Relaxed structures: F-43m InSb(111)A on P21 Te2O5(100)

4 cells of InSb(111)A on 2 of Te2O5(100), with [1-10] along [011]; the film is strained by +1.4% and −1.1% in the plane and +0.0% along its normal. The learned potential PET-MAD placed the film on the substrate, for up to three pairs of terminations. DFT then relaxed up to 6 Å on each side of the interface, with the rest of the substrate held and the rest of the film rigid, and the same atoms of each slab alone.

The interface (24 In, 80 O, 24 Sb and 32 Te atoms), relaxed in r2SCAN+rVV10:
160
Lattice="4.6808 7.9026 0 -4.6808 7.9026 0 0 0 57.6" pbc="T T F"
O -2.385 4.751 7.27
O 2.295 4.751 7.27
O 0.811 2.86 8.532
O 0.811 10.763 8.532
Te 1.845 4.409 8.96
Te 1.845 12.311 8.96
O -1.935 6.081 9.503
O 2.746 6.081 9.503
Te -0.061 1.364 9.566
Te -0.061 9.267 9.566
O -3.087 8.374 9.671
O 1.593 8.374 9.671
O -1.648 3.404 10.096
O -1.648 11.306 10.096
O 0.617 5 10.377
O 0.617 12.902 10.377
O 0.459 2.379 11.143
Te -2.396 7.048 11.092
Te 2.284 7.048 11.092
O -0.77 7.997 11.095
O 3.911 7.997 11.095
O 0.459 10.282 11.143
Te -0.511 3.946 11.653
Te -0.511 11.849 11.653
O -1.383 5.524 12.114
O -1.383 13.427 12.114
O -1.602 2.778 12.74
O -1.602 10.681 12.74
O 0.756 4.254 13.061
O 0.756 12.156 13.061
O -3.696 9.383 13.739
O 0.985 9.383 13.739
Te -2.845 10.977 14.178
Te 1.836 10.977 14.178
O -1.902 4.661 14.679
O -1.902 12.563 14.679
O -3.029 6.994 14.848
O 1.652 6.994 14.848
Te 0.009 7.883 14.763
Te 0.009 15.786 14.763
O -1.616 9.974 15.319
O 3.064 9.974 15.319
O 0.724 3.552 15.708
O 0.724 11.454 15.708
O -0.688 6.532 16.179
O -0.688 14.434 16.179
O 0.438 0.963 16.348
Te -2.331 5.642 16.265
Te 2.349 5.642 16.265
O 0.438 8.865 16.348
Te -0.505 2.549 16.85
Te -0.505 10.452 16.85
O -1.356 4.142 17.288
O -1.356 12.045 17.288
O -1.63 9.309 17.915
O 3.051 9.309 17.915
O 0.71 2.811 18.296
O 0.71 10.713 18.296
O -3.696 7.978 18.922
O 0.985 7.978 18.922
Te -2.845 9.571 19.361
Te 1.836 9.571 19.361
O -1.902 3.255 19.863
Te 0.009 6.478 19.946
O -1.902 11.157 19.863
Te 0.009 14.38 19.946
O -3.029 5.588 20.032
O 1.652 5.588 20.032
O -1.616 8.568 20.503
O 3.064 8.568 20.503
O 0.724 2.146 20.892
O 0.724 10.049 20.892
Te -2.331 4.237 21.448
Te 2.349 4.237 21.448
O -0.688 5.126 21.363
O -0.688 13.029 21.363
O -4.242 7.459 21.532
O 0.438 7.459 21.532
Te -0.505 1.143 22.033
Te -0.505 9.046 22.033
O -1.356 2.736 22.472
O -1.356 10.639 22.472
O -1.701 7.899 23.052
O 3.043 7.878 23.062
O 0.651 9.343 23.492
O 0.617 1.31 23.615
O 0.904 6.641 23.972
O -3.664 6.502 24.248
Te 1.846 8.189 24.541
Te -2.765 8.161 24.601
O 0.936 4.17 24.696
Te -0.44 5.634 25.037
O -2.149 9.898 25.164
O 1.523 11.841 25.244
Te -0.022 13.107 25.274
O -1.437 7.381 25.662
O 3.175 6.693 25.842
O 3.354 9.889 25.906
Te 1.131 2.982 26.135
O -3.783 8.353 26.298
O 0.679 9.491 26.521
O 0.594 6.404 26.557
O -0.907 4.499 26.747
Te 2.31 11.095 26.827
O -2.12 11.982 26.832
O 0.473 13.495 27.037
Sb 2.27 5.94 27.444
Te -0.304 8.673 27.847
Te -4.555 7.813 27.924
O 0.065 1.743 28.586
O 1.244 8.032 28.835
O -0.557 10.304 28.766
O -2.994 7.375 28.866
In -0.456 2.418 30.485
In 1.336 7.015 30.679
In -0.754 10.723 30.748
In -3.114 6.569 30.79
Sb 1.555 4.206 31.38
Sb 1.791 11.746 31.385
Sb 3.851 7.81 31.663
Sb -0.976 8.098 31.769
In 1.559 3.98 34.267
In 1.588 11.861 34.263
In -0.769 7.898 34.51
In 3.9 7.901 34.455
Sb -0.773 5.249 35.314
Sb -3.113 9.201 35.314
Sb 1.567 9.201 35.314
Sb -0.773 13.152 35.314
In -0.774 5.272 38.141
In -3.114 9.223 38.141
In 1.567 9.223 38.141
In -0.774 13.174 38.141
Sb -0.773 2.615 39.084
Sb -3.113 6.566 39.084
Sb 1.567 6.566 39.084
Sb -0.773 10.518 39.084
In -0.774 2.637 41.911
In -3.114 6.589 41.911
In 1.567 6.589 41.911
In -0.774 10.54 41.911
Sb 1.567 3.932 42.855
Sb -0.773 7.883 42.855
Sb 3.908 7.883 42.855
Sb 1.567 11.835 42.855
In 1.567 3.955 45.681
In -0.774 7.906 45.681
In 3.907 7.906 45.681
In 1.567 11.857 45.681
Sb -0.76 5.253 46.64
Sb -3.114 9.196 46.578
Sb 1.567 9.179 46.635
Sb -0.787 13.155 46.64
In -1.327 4.926 49.39
In -3.123 9.189 49.392
In 1.559 9.749 49.4
In -0.239 12.824 49.393
Sb -0.714 2.52 50.677
Sb -3.126 6.625 50.689
Sb -0.847 10.419 50.68

The strained slab of F-43m InSb(111)A alone (24 In and 24 Sb atoms), relaxed in r2SCAN+rVV10:
48
Lattice="4.6808 7.9026 0 -4.6808 7.9026 0 0 0 35.84" pbc="T T F"
Sb 1.506 4.059 6.741
In -0.442 2.969 8.735
In 1.508 6.255 8.741
In -1.228 10.87 8.736
In -3.174 6.688 9.439
Sb -0.724 8.066 9.588
Sb 3.737 8.066 9.588
Sb 1.505 11.787 9.57
Sb 1.505 4.043 10.471
In -0.803 7.978 12.526
In 3.814 7.978 12.526
In 1.506 11.869 12.516
In 1.506 4.018 13.148
Sb -0.835 5.301 13.61
Sb -3.175 9.252 13.61
Sb 1.506 9.252 13.61
Sb -0.835 13.204 13.61
In -0.835 5.323 16.437
In -3.176 9.275 16.437
In 1.505 9.275 16.437
In -0.835 13.226 16.437
Sb -0.835 2.667 17.38
Sb -3.175 6.618 17.38
Sb 1.506 6.618 17.38
Sb -0.835 10.569 17.38
In -0.835 2.689 20.207
In -3.176 6.641 20.207
In 1.505 6.641 20.207
In -0.835 10.592 20.207
Sb 1.506 3.984 21.15
Sb -0.835 7.935 21.15
Sb 3.846 7.935 21.15
Sb 1.506 11.887 21.15
In 1.505 4.006 23.977
In -0.835 7.958 23.977
In 3.845 7.958 23.977
In 1.505 11.909 23.977
Sb -0.821 5.305 24.936
Sb -3.175 9.248 24.874
Sb 1.505 9.231 24.93
Sb -0.848 13.206 24.936
In -1.389 4.978 27.686
In -3.185 9.241 27.688
In 1.497 9.801 27.695
In -0.301 12.876 27.689
Sb -0.775 2.572 28.973
Sb -3.188 6.677 28.985
Sb -0.908 10.471 28.976

The interface (24 In, 80 O, 24 Sb and 32 Te atoms), relaxed in r2SCAN+rVV10:
160
Lattice="4.6808 7.9026 0 -4.6808 7.9026 0 0 0 56" pbc="T T F"
O -2.977 5.208 6.575
O 1.704 5.208 6.575
O 0.927 2.917 7.767
O 0.928 10.819 7.767
Te 1.797 4.562 8.234
Te 1.797 12.464 8.234
Te 0.091 1.403 8.788
O -1.852 6.149 8.791
O 2.829 6.149 8.791
Te 0.091 9.305 8.788
O -2.901 8.504 8.955
O 1.78 8.504 8.955
O -1.591 3.527 9.257
O -1.59 11.43 9.257
O 0.649 5.089 9.696
O 0.65 12.991 9.696
O -0.583 8.008 10.329
O 4.097 8.008 10.329
O 0.486 2.457 10.37
Te -2.256 7.148 10.373
Te 2.425 7.148 10.373
O 0.486 10.359 10.37
Te -0.515 3.996 10.888
Te -0.515 11.899 10.888
O -1.377 5.565 11.399
O -1.377 13.467 11.399
O -1.627 2.798 11.928
O -1.627 10.7 11.928
O 0.733 4.26 12.321
O 0.733 12.162 12.321
O -3.696 9.383 12.962
O 0.985 9.383 12.962
Te -2.845 10.977 13.4
Te 1.836 10.977 13.4
O -1.902 4.661 13.902
O -1.902 12.563 13.902
Te 0.009 7.883 13.986
Te 0.009 15.786 13.986
O -3.029 6.994 14.071
O 1.652 6.994 14.071
O -1.616 9.974 14.542
O 3.064 9.974 14.542
O 0.724 3.552 14.931
O 0.724 11.454 14.931
O -0.688 6.532 15.402
O -0.688 14.434 15.402
Te -2.331 5.642 15.487
Te 2.349 5.642 15.487
O 0.438 0.963 15.571
O 0.438 8.865 15.571
Te -0.505 2.549 16.072
Te -0.505 10.452 16.072
O -1.356 4.142 16.511
O -1.356 12.045 16.511
O -1.63 9.309 17.138
O 3.051 9.309 17.138
O 0.71 2.811 17.518
O 0.71 10.713 17.518
O -3.696 7.978 18.145
O 0.985 7.978 18.145
Te -2.845 9.571 18.584
Te 1.836 9.571 18.584
O -1.902 3.255 19.085
O -1.902 11.157 19.085
Te 0.009 6.478 19.169
Te 0.009 14.38 19.169
O -3.029 5.588 19.254
O 1.652 5.588 19.254
O -1.616 8.568 19.725
O 3.064 8.568 19.725
O 0.724 2.146 20.114
O 0.724 10.049 20.114
O -0.688 5.126 20.585
O -0.688 13.029 20.585
Te -2.331 4.237 20.671
Te 2.349 4.237 20.671
O -4.242 7.459 20.754
O 0.438 7.459 20.754
Te -0.505 1.143 21.256
Te -0.505 9.046 21.256
O -1.356 2.736 21.695
O -1.356 10.639 21.695
O -1.57 7.928 22.443
O 3.115 7.902 22.414
O 0.762 9.333 22.649
O 0.748 1.446 22.657
O 1.058 6.642 23.502
O -3.618 6.686 23.542
Te 1.87 8.295 23.813
Te -2.824 8.339 23.851
O 1.136 11.989 24.121
O 1.089 4.036 24.174
O -1.88 9.978 24.245
O 2.743 9.962 24.223
Te -0.261 5.354 24.381
Te -0.233 13.282 24.437
O -1.603 7.39 25.148
O 3.074 7.43 25.119
O -3.905 8.933 25.32
O 0.703 8.853 25.267
Te -2.801 10.856 25.692
Te 1.881 10.91 25.658
O -1.286 4.18 25.841
O -1.283 12.062 25.837
O 0.363 5.955 26.089
O 0.429 13.795 26.143
Te -0.518 7.975 26.658
Te 3.878 8.047 26.835
O -1.494 9.683 26.832
O 3.089 9.746 26.813
O 2.274 7.446 27.783
In -0.297 4.557 27.932
In -0.247 12.512 27.872
O -2.151 7.584 28.064
Sb 2.132 5.869 29
In -1.986 9.56 29.036
Sb -2.55 5.902 29.068
Sb 0.705 10.166 29.276
Sb 0.01 2.091 29.357
In 2.486 6.627 31.829
In -2.143 6.539 31.895
In 0.204 10.624 31.988
In 0.219 2.64 32.091
Sb -4.499 7.823 32.882
Sb 0.164 7.911 32.865
Sb -2.139 11.896 32.916
Sb -2.127 3.931 32.965
In -2.154 3.853 35.736
In -4.494 7.804 35.736
In 0.187 7.804 35.736
In -2.154 11.755 35.736
Sb 0.187 5.147 36.679
Sb -2.153 9.099 36.679
Sb 2.528 9.099 36.679
Sb 0.187 13.05 36.679
In 0.187 5.17 39.506
In -2.154 9.121 39.506
In 2.527 9.121 39.506
In 0.187 13.072 39.506
Sb 0.187 2.513 40.45
Sb -2.153 6.464 40.45
Sb 2.528 6.464 40.45
Sb 0.187 10.416 40.45
In 0.187 2.536 43.276
In -2.154 6.487 43.276
In 2.527 6.487 43.276
In 0.187 10.438 43.276
Sb -2.153 3.83 44.22
Sb -4.493 7.782 44.22
Sb 0.187 7.782 44.22
Sb -2.153 11.733 44.22
In -2.161 3.653 47.028
In -4.625 7.821 47.034
In 0.304 7.818 47.036
In -2.156 11.721 47.153
Sb 0.113 5.125 48.005
Sb -2.158 8.985 47.976
Sb 0.255 13.033 48.011
Sb 2.52 9.042 48.26
In -2.152 6.411 49.408

The strained slab of F-43m InSb(111)A alone (24 In and 24 Sb atoms), relaxed in r2SCAN+rVV10:
48
Lattice="4.6808 7.9026 0 -4.6808 7.9026 0 0 0 33.6" pbc="T T F"
Sb -0.12 2.344 6.636
In 0.389 5.106 6.634
Sb 2.51 6.967 6.646
In -2.17 9.336 6.637
Sb 0.461 10.245 6.637
In -0.049 13.007 6.634
Sb -2.171 6.466 6.693
In 0.163 2.53 9.49
In 2.51 6.514 9.491
In 0.174 10.433 9.491
In -2.171 6.479 9.563
Sb -2.172 3.812 10.487
Sb -4.513 7.786 10.491
Sb 0.17 7.785 10.491
Sb -2.172 11.74 10.457
In -2.182 3.804 13.304
In -4.522 7.756 13.304
In 0.158 7.756 13.304
In -2.182 11.707 13.304
Sb 0.159 5.099 14.247
Sb -2.181 9.05 14.247
Sb 2.499 9.05 14.247
Sb 0.159 13.002 14.247
In 0.158 5.122 17.074
In -2.182 9.073 17.074
In 2.499 9.073 17.074
In 0.158 13.024 17.074
Sb 0.159 2.465 18.017
Sb -2.181 6.416 18.017
Sb 2.499 6.416 18.017
Sb 0.159 10.368 18.017
In 0.158 2.487 20.844
In -2.182 6.439 20.844
In 2.499 6.439 20.844
In 0.158 10.39 20.844
Sb -2.181 3.782 21.787
Sb -4.522 7.733 21.787
Sb 0.159 7.733 21.787
Sb -2.181 11.685 21.787
In 0.276 7.77 24.604
In 2.491 11.507 24.595
In 0.027 15.675 24.602
In -2.184 11.672 24.72
Sb -2.186 8.937 25.544
Sb 0.085 5.076 25.573
Sb 0.227 12.984 25.578
Sb 2.492 8.993 25.827
In -2.181 6.363 26.975

The interface (24 In, 80 O, 24 Sb and 32 Te atoms), relaxed in r2SCAN+rVV10:
160
Lattice="4.6808 7.9026 0 -4.6808 7.9026 0 0 0 56" pbc="T T F"
O -2.977 5.208 6.561
O 1.704 5.208 6.561
O 0.927 2.917 7.752
O 0.928 10.819 7.752
Te 1.797 4.562 8.22
Te 1.797 12.464 8.22
Te 0.091 1.403 8.774
O -1.852 6.149 8.777
O 2.829 6.149 8.777
Te 0.091 9.305 8.774
O -2.901 8.504 8.941
O 1.78 8.504 8.941
O -1.591 3.527 9.243
O -1.59 11.43 9.243
O 0.649 5.089 9.681
O 0.65 12.991 9.681
O -0.583 8.008 10.315
O 4.097 8.008 10.315
O 0.486 2.457 10.355
Te -2.256 7.148 10.359
Te 2.425 7.148 10.359
O 0.486 10.359 10.355
Te -0.515 3.996 10.873
Te -0.515 11.899 10.873
O -1.377 5.565 11.385
O -1.377 13.467 11.385
O -1.627 2.798 11.914
O -1.627 10.7 11.914
O 0.733 4.26 12.307
O 0.733 12.162 12.307
O -3.696 9.383 12.947
O 0.985 9.383 12.947
Te -2.845 10.977 13.386
Te 1.836 10.977 13.386
O -1.902 4.661 13.888
O -1.902 12.563 13.888
Te 0.009 7.883 13.972
Te 0.009 15.786 13.972
O -3.029 6.994 14.057
O 1.652 6.994 14.057
O -1.616 9.974 14.528
O 3.064 9.974 14.528
O 0.724 3.552 14.917
O 0.724 11.454 14.917
O -0.688 6.532 15.388
O -0.688 14.434 15.388
Te -2.331 5.642 15.473
Te 2.349 5.642 15.473
O 0.438 0.963 15.557
O 0.438 8.865 15.557
Te -0.505 2.549 16.058
Te -0.505 10.452 16.058
O -1.356 4.142 16.497
O -1.356 12.045 16.497
O -1.63 9.309 17.124
O 3.051 9.309 17.124
O 0.71 2.811 17.504
O 0.71 10.713 17.504
O -3.696 7.978 18.131
O 0.985 7.978 18.131
Te -2.845 9.571 18.57
Te 1.836 9.571 18.57
O -1.902 3.255 19.071
O -1.902 11.157 19.071
O -3.029 5.588 19.24
O 1.652 5.588 19.24
Te 0.009 6.478 19.155
Te 0.009 14.38 19.155
O -1.616 8.568 19.711
O 3.064 8.568 19.711
O 0.724 2.146 20.1
O 0.724 10.049 20.1
O -0.688 5.126 20.571
O -0.688 13.029 20.571
Te -2.331 4.237 20.657
Te 2.349 4.237 20.657
O -4.242 7.459 20.74
O 0.438 7.459 20.74
Te -0.505 1.143 21.242
Te -0.505 9.046 21.242
O -1.356 2.736 21.681
O -1.356 10.639 21.681
O 3.115 7.846 22.346
O -1.592 7.939 22.407
O 0.784 9.318 22.621
O 0.74 1.469 22.656
O 1.06 6.526 23.328
O -3.721 6.719 23.431
Te 1.835 8.159 23.724
Te -2.843 8.32 23.851
O 1.369 12.085 24.116
O 1.398 4.024 24.186
O 2.813 9.725 24.225
Te -0.146 5.09 24.255
O -1.748 9.853 24.307
Te -0.198 13.179 24.299
O -1.642 7.237 25.036
O 2.999 7.256 25.085
O 0.671 8.677 25.169
O -3.856 8.944 25.341
O -0.956 3.748 25.594
Te 2.016 10.857 25.558
O -0.924 11.891 25.718
Te -2.55 10.82 25.762
O 0.335 5.897 25.914
O 0.419 14.023 25.942
Te -0.427 7.667 26.484
Te 3.765 7.755 26.821
O -1.461 9.467 27.017
O 2.779 9.425 27.242
Sb -3.143 5.337 27.468
O 2.541 6.641 27.711
O -2.069 6.976 27.716
In -2.117 8.851 28.951
In 1.469 5.967 29.393
In 2.646 9.843 29.379
In 0.455 13.406 30.003
Sb -1.453 4.552 30.264
Sb 0.382 8.383 30.294
Sb -1.734 11.69 30.306
Sb 0.218 0.384 30.38
In -1.828 4.335 33.074
In 0.492 8.312 33.138
In -1.858 12.229 33.099
In -4.165 8.331 33.183
Sb 0.5 3.06 34.069
Sb -1.84 7.011 34.069
Sb 2.841 7.011 34.069
Sb 0.5 10.963 34.069
In 0.5 3.037 36.896
In -1.841 6.989 36.896
In 2.84 6.989 36.896
In 0.5 10.94 36.896
Sb 0.5 5.694 37.839
Sb -1.84 9.645 37.839
Sb 2.841 9.646 37.839
Sb 0.5 13.597 37.839
In 0.5 5.672 40.666
In -1.841 9.623 40.666
In 2.84 9.623 40.666
In 0.5 13.574 40.666
Sb -1.84 4.377 41.609
Sb -4.18 8.328 41.609
Sb 0.5 8.328 41.609
Sb -1.84 12.28 41.609
In -1.841 4.355 44.436
In -4.181 8.306 44.436
In 0.5 8.306 44.436
In -1.841 12.257 44.436
Sb 0.5 3.064 45.333
Sb -1.854 7.009 45.395
Sb 2.854 7.007 45.395
Sb 0.5 10.984 45.389
In 0.491 3.071 48.147
In -1.306 7.339 48.148
In 2.287 7.334 48.145
In 0.492 10.414 48.154
Sb 0.488 5.636 49.443
Sb -1.914 9.744 49.435
Sb 2.9 9.74 49.431
